Relaxed structures from a DFT study of an ordered monolayer of the carboxylic acid C5H10O2 (R-COOH → RCOO* + ½ H2, R = butyl) on bare Cu(100)

They can include metastable forms, forms that only their symmetry keeps from distorting, and reference structures, such as a clean host or a free molecule. Many lattices were held, and may come from another functional. Learned potentials proposed many of the starting structures, and made any amorphous part.

A slab (10 C, 24 Cu, 18 H and 4 O atoms), relaxed in rev-vdW-DF2 with the first 12 atoms held:
56
Lattice="-5.035 5.035 0 -2.5175 -5.035 0 0 0 30" pbc="T T F"
Cu -3.776 -1.259 1
Cu -1.259 -1.259 1
Cu -6.294 1.259 1
Cu -3.776 1.259 1
Cu -1.259 1.259 1
Cu -3.776 3.776 1
Cu -2.518 -2.517 2.78
Cu -5.035 0 2.78
Cu -2.518 0 2.78
Cu 0 0 2.78
Cu -5.035 2.518 2.78
Cu -2.518 2.518 2.78
Cu -1.243 -1.251 4.623
Cu -3.793 -1.248 4.601
Cu -6.272 1.233 4.631
Cu -1.279 1.236 4.629
Cu -3.781 1.297 4.655
Cu -3.778 3.772 4.66
Cu -2.518 -2.527 6.304
Cu -5.038 0.012 6.441
Cu -2.506 -0.035 6.432
Cu -2.526 -4.995 6.477
Cu -5.091 2.53 6.497
Cu -2.511 2.5 6.478
O -3.8 -0.148 8.11
O -4.536 -2.271 8.398
O -7.302 -0.095 8.426
O -5.184 2.705 8.464
C -3.935 -1.229 8.809
C -4.875 3.812 9.02
H -2.46 -1.95 10.118
C -3.336 -1.275 10.194
H -2.125 0.524 10.241
C -4.569 3.763 10.503
H -5.913 0.537 10.603
H -3.733 3.048 10.613
H -3.802 0.77 10.701
H -4.056 -1.811 10.835
C -2.955 0.07 10.81
H -2.566 -4.277 11.026
H -5.426 3.278 11.003
C -6.75 0.067 11.15
C -2.594 -0.086 12.291
H -1.749 -0.789 12.391
H -3.906 -3.314 12.497
C -6.402 -0.079 12.634
H -5.563 -0.79 12.738
H -3.439 -0.562 12.821
H -5.194 1.726 12.771
H -3.092 1.933 12.95
C -2.246 1.23 12.983
H -4.733 4.494 13.173
H -1.843 -3.085 13.287
C -6.032 1.245 13.299
H -1.984 1.075 14.043
H -5.729 1.105 14.349

A slab (10 C, 24 Cu, 18 H and 4 O atoms), relaxed in rev-vdW-DF2 with the first 12 atoms held:
56
Lattice="-5.035 5.035 0 -2.5175 -5.035 0 0 0 30" pbc="T T F"
Cu -3.776 -1.259 1
Cu -1.259 -1.259 1
Cu -6.294 1.259 1
Cu -3.776 1.259 1
Cu -1.259 1.259 1
Cu -3.776 3.776 1
Cu -2.518 -2.517 2.78
Cu -5.035 0 2.78
Cu -2.518 0 2.78
Cu 0 0 2.78
Cu -5.035 2.518 2.78
Cu -2.518 2.518 2.78
Cu -6.278 -1.252 4.62
Cu -1.276 -1.248 4.599
Cu -6.313 1.235 4.627
Cu -3.752 1.232 4.63
Cu -3.778 -3.74 4.654
Cu -3.777 -1.263 4.659
Cu -5.042 2.508 6.302
Cu -2.51 0.012 6.441
Cu -5.015 5 6.431
Cu -2.516 -2.536 6.478
Cu -5.033 0.04 6.474
Cu -2.581 2.529 6.49
O -1.276 -0.154 8.111
O -2.021 -2.274 8.397
O -4.777 -0.102 8.422
O -5.187 -2.335 8.454
C -1.412 -1.237 8.807
C -4.869 -1.231 9.012
H -4.953 3.076 10.093
C -0.8 -1.293 10.186
H -7.156 0.515 10.246
C -4.55 -1.29 10.492
H -3.71 -2.002 10.586
H -3.384 0.523 10.595
H -1.278 0.74 10.728
H -1.509 -1.846 10.826
C -0.425 0.046 10.818
H -5.399 -1.785 10.996
H -5.068 0.734 11.038
C -4.213 0.045 11.147
C -5.081 4.908 12.292
H -4.234 4.206 12.374
H -6.4 1.684 12.505
C -3.849 -0.117 12.625
H -3.004 -0.823 12.71
H -0.883 -0.612 12.826
H -2.654 1.696 12.774
C -2.211 -3.854 12.998
H -3.062 -3.155 12.99
H -4.689 -0.592 13.166
C -3.481 1.2 13.305
H -4.332 1.898 13.317
H -6.966 1.011 14.05
H -3.162 1.044 14.348

A slab (10 C, 24 Cu, 18 H and 4 O atoms), relaxed in rev-vdW-DF2 with the first 12 atoms held:
56
Lattice="5.035 0 0 0 7.5525 0 0 0 30" pbc="T T F"
Cu 1.259 1.259 1
Cu 3.776 1.259 1
Cu 1.259 3.776 1
Cu 3.776 3.776 1
Cu 1.259 6.294 1
Cu 3.776 6.294 1
Cu 0 0 2.78
Cu 2.518 0 2.78
Cu 0 2.518 2.78
Cu 2.518 2.518 2.78
Cu 0 5.035 2.78
Cu 2.518 5.035 2.78
Cu 1.263 1.278 4.606
Cu 3.772 1.271 4.598
Cu 1.281 6.28 4.619
Cu 3.772 6.272 4.636
Cu 1.239 3.766 4.661
Cu 3.771 3.782 4.655
Cu 0.035 0.011 6.308
Cu 2.483 2.507 6.442
Cu 2.539 7.513 6.429
Cu 5.004 2.54 6.466
Cu 2.517 5.023 6.474
Cu 5.022 5.108 6.495
O 2.663 1.262 8.096
O 4.781 2.002 8.381
O 2.332 4.513 8.368
O 0.171 5.184 8.471
C 3.757 1.367 8.782
C 1.229 4.701 8.989
H 4.32 7.228 9.885
C 3.834 0.649 10.108
H 1.885 7.263 10.228
C 1.216 4.291 10.446
H 1.698 3.299 10.479
H 4.203 3.626 10.493
H 4.537 1.205 10.749
C 2.496 0.422 10.812
H 1.92 1.364 10.822
H 1.9 4.965 10.991
C 4.88 4.241 11.109
H 4.435 5.251 11.112
H 3.235 6.519 12.229
C 2.684 7.476 12.246
H 0.406 2.692 12.498
C 4.968 3.691 12.534
H 0.686 6.625 12.461
H 2.916 2.96 12.667
H 3.333 0.629 12.795
C 1.37 7.296 13.003
H 0.851 0.707 13.131
H 0.616 4.32 13.133
C 3.619 3.585 13.242
H 3.151 4.575 13.366
H 1.535 6.874 14.007
H 3.723 3.139 14.244

A slab (10 C, 28 Cu, 18 H and 4 O atoms), relaxed in rev-vdW-DF2 with the first 14 atoms held:
60
Lattice="-7.5525 2.5175 0 -2.5175 -5.035 0 0 0 30" pbc="T T F"
Cu -3.776 -3.776 1
Cu -8.811 -1.259 1
Cu -6.294 -1.259 1
Cu -3.776 -1.259 1
Cu -1.259 -1.259 1
Cu -6.294 1.259 1
Cu -3.776 1.259 1
Cu -7.553 -2.517 2.78
Cu -5.035 -2.518 2.78
Cu -2.518 -2.518 2.78
Cu -7.553 0 2.78
Cu -5.035 0 2.78
Cu -2.518 0 2.78
Cu 0 0 2.78
Cu -8.832 -1.278 4.643
Cu -6.272 -1.256 4.618
Cu -1.273 -1.258 4.601
Cu -3.765 1.237 4.643
Cu -6.275 1.269 4.639
Cu -3.781 -3.75 4.654
Cu -3.785 -1.257 4.682
Cu -7.551 -0.004 6.32
Cu -2.503 -0.008 6.431
Cu -2.535 -2.555 6.498
Cu -7.579 -2.468 6.451
Cu -5.058 -2.505 6.462
Cu -5.067 0.022 6.52
Cu -7.533 2.474 6.453
O -6.464 -2.616 8.179
O -1.4 -0.167 8.17
O -2.131 -2.294 8.439
O -4.681 0.295 8.469
C -1.474 -1.278 8.827
C -4.113 1.351 8.889
H -9.174 -2.487 9.948
H -7.574 0.25 9.985
C -0.713 -1.413 10.126
H -4.426 -2.373 10.15
C -6.145 -3.681 10.32
H -3.055 0.42 10.461
H -3.121 -4.324 10.553
H -5.911 -1.545 10.598
C -7.51 2.336 10.619
C -5.334 -2.471 10.773
H -1.441 -1.757 10.883
H -4.527 1.233 10.952
H -7.892 -1.473 11.98
H -6.404 1.226 12.114
C -7.028 2.139 12.059
H -3.268 -1.219 12.229
C -4.963 -2.597 12.254
H -4.365 -3.516 12.402
H -1.846 -3.318 12.639
C -8.767 -1.703 12.61
H -0.349 -0.581 12.707
H -4.8 -0.474 12.729
H -5.884 -2.742 12.849
C -4.196 -1.394 12.799
H -8.407 -1.891 13.634
H -3.919 -1.533 13.856

A slab (10 C, 28 Cu, 18 H and 4 O atoms), relaxed in rev-vdW-DF2 with the first 14 atoms held:
60
Lattice="-7.5525 2.5175 0 -2.5175 -5.035 0 0 0 30" pbc="T T F"
Cu -3.776 -3.776 1
Cu -8.811 -1.259 1
Cu -6.294 -1.259 1
Cu -3.776 -1.259 1
Cu -1.259 -1.259 1
Cu -6.294 1.259 1
Cu -3.776 1.259 1
Cu -7.553 -2.517 2.78
Cu -5.035 -2.518 2.78
Cu -2.518 -2.518 2.78
Cu -7.553 0 2.78
Cu -5.035 0 2.78
Cu -2.518 0 2.78
Cu 0 0 2.78
Cu -6.29 -3.764 4.614
Cu -3.767 -3.767 4.627
Cu -6.317 -1.272 4.649
Cu -1.274 -1.268 4.647
Cu -6.302 1.267 4.626
Cu -8.789 -1.253 4.663
Cu -3.766 -1.281 4.653
Cu -5.032 -0.025 6.337
Cu -2.536 -5.024 6.371
Cu -2.519 -0.01 6.445
Cu -7.59 -2.54 6.518
Cu -5.042 -2.476 6.458
Cu -2.508 -2.503 6.502
Cu -7.504 0.037 6.497
O -5.183 -3.702 8.086
O -7.354 -3.176 8.447
O -2.334 -2.792 8.449
O -7.628 -0.055 8.456
C -6.266 -3.715 8.805
C -8.746 -0.313 9.019
H -2.888 -0.181 10.025
H -5.358 -0.67 10.095
C -3.629 0.629 10.144
H -2.673 -4.737 10.443
C -8.687 -0.707 10.48
H -7.837 -1.402 10.578
H -5.671 -3.672 10.825
C -4.925 0.104 10.758
H -5.677 0.913 10.8
H -3.25 -3.141 10.919
C -2.408 -3.846 11.043
H -8.402 0.197 11.052
H -3.883 -1.241 12.093
H -6.332 -1.875 12.25
C -4.667 -0.463 12.157
C -2.25 -4.23 12.516
H -8.983 -2.449 12.615
H -1.362 -0.648 12.571
C -5.904 -1.045 12.837
H -4.243 0.335 12.795
H -6.694 -0.285 12.952
H -4.343 -4.053 13.101
H -1.929 -3.342 13.093
C -1.012 0.238 13.127
H -5.665 -1.434 13.839
H -0.866 -0.061 14.177

A slab (10 C, 28 Cu, 18 H and 4 O atoms), relaxed in rev-vdW-DF2 with the first 14 atoms held:
60
Lattice="-7.5525 2.5175 0 -2.5175 -5.035 0 0 0 30" pbc="T T F"
Cu -3.776 -3.776 1
Cu -8.811 -1.259 1
Cu -6.294 -1.259 1
Cu -3.776 -1.259 1
Cu -1.259 -1.259 1
Cu -6.294 1.259 1
Cu -3.776 1.259 1
Cu -7.553 -2.517 2.78
Cu -5.035 -2.518 2.78
Cu -2.518 -2.518 2.78
Cu -7.553 0 2.78
Cu -5.035 0 2.78
Cu -2.518 0 2.78
Cu 0 0 2.78
Cu -3.767 -3.762 4.639
Cu -6.291 -1.256 4.619
Cu -1.266 -1.262 4.616
Cu -3.782 1.242 4.648
Cu -8.826 -1.286 4.659
Cu -3.771 -1.241 4.655
Cu -6.278 1.271 4.653
Cu -7.548 -0.009 6.342
Cu -5.046 -2.503 6.366
Cu -2.522 0.032 6.448
Cu -7.562 -2.484 6.512
Cu -2.533 -2.54 6.493
Cu -5.069 -0.013 6.517
Cu -7.555 2.476 6.469
O -1.436 -0.152 8.185
O -7.148 -2.63 8.447
O -2.157 -2.287 8.425
O -4.749 0.138 8.462
C -1.576 -1.245 8.861
C -4.529 1.268 9.019
H -9.489 -2.35 10.175
H -7.852 0.336 10.25
C -0.996 -1.32 10.256
H -5.003 -2.387 10.394
C -4.123 1.233 10.478
H -3.514 0.325 10.626
H -3.496 -4.229 10.668
H -6.549 -1.671 10.831
C -0.31 -0.065 10.787
H -1.823 -1.631 10.923
C -5.916 -2.562 10.994
H -5.049 1.061 11.061
H -8.362 -1.305 12.286
C -7.477 2.283 12.259
H -6.834 1.388 12.369
C -5.565 -2.701 12.477
H -3.938 -1.244 12.501
H -4.924 -3.591 12.617
H -2.374 -3.159 12.805
C -9.282 -1.535 12.847
H -0.835 -0.452 12.85
H -5.513 -0.58 12.984
H -6.488 -2.903 13.053
C -4.866 -1.47 13.053
H -9.003 -1.697 13.9
H -4.602 -1.611 14.113

A slab (5 C, 16 Cu, 9 H and 2 O atoms), relaxed in rev-vdW-DF2 with the first 8 atoms held:
32
Lattice="2.5175 5.035 0 -5.035 0 0 0 0 30" pbc="T T F"
Cu -3.776 1.259 1
Cu -1.259 1.259 1
Cu -1.259 3.776 1
Cu 1.259 3.776 1
Cu -2.518 0 2.78
Cu 0 0 2.78
Cu -2.518 2.518 2.78
Cu 0 2.518 2.78
Cu -3.782 1.27 4.625
Cu -1.259 1.278 4.638
Cu 1.278 3.759 4.647
Cu -1.275 3.753 4.668
Cu 0.013 5.019 6.336
Cu -2.516 2.534 6.535
Cu -0.006 2.576 6.487
Cu 2.505 5.014 6.453
O 0.141 1.308 8.08
O -2.75 1.896 8.473
C -3.774 1.198 8.735
H -1.81 4.321 9.448
H 0.741 4.412 9.405
C -3.75 0.15 9.824
C 0.153 4.742 10.282
H -4.336 0.548 10.674
H -1.818 0.567 10.711
H -0.456 2.749 10.829
H -2.951 2.841 11.039
C 0.058 3.607 11.304
C 1.414 3.167 11.849
H -0.591 3.923 12.142
H 1.913 3.996 12.378
H -3.722 2.333 12.563

A slab (5 C, 16 Cu, 9 H and 2 O atoms), relaxed in rev-vdW-DF2 with the first 8 atoms held:
32
Lattice="5.035 0 0 0 5.035 0 0 0 30" pbc="T T F"
Cu 1.259 1.259 1
Cu 3.776 1.259 1
Cu 1.259 3.776 1
Cu 3.776 3.776 1
Cu 0 0 2.78
Cu 2.518 0 2.78
Cu 0 2.518 2.78
Cu 2.518 2.518 2.78
Cu 1.26 1.271 4.622
Cu 3.772 1.276 4.625
Cu 1.249 3.764 4.642
Cu 3.787 3.753 4.655
Cu 2.53 5.029 6.332
Cu 5.027 5.009 6.444
Cu 5.023 2.549 6.459
Cu 2.512 2.556 6.54
O 0.143 1.315 8.073
O 2.246 2.018 8.501
C 1.245 1.281 8.76
H 4.64 4.104 9.362
H 2.066 4.529 9.506
C 1.343 0.254 9.864
C 0.022 4.627 10.245
H 4.322 0.37 10.513
H 1.826 0.731 10.736
H 3.408 2.53 10.886
H 0.901 2.852 11.106
C 0.173 3.631 11.394
C 3.876 2.988 11.773
H 3.175 3.742 12.167
H 0.609 4.141 12.274
H 3.998 2.209 12.543
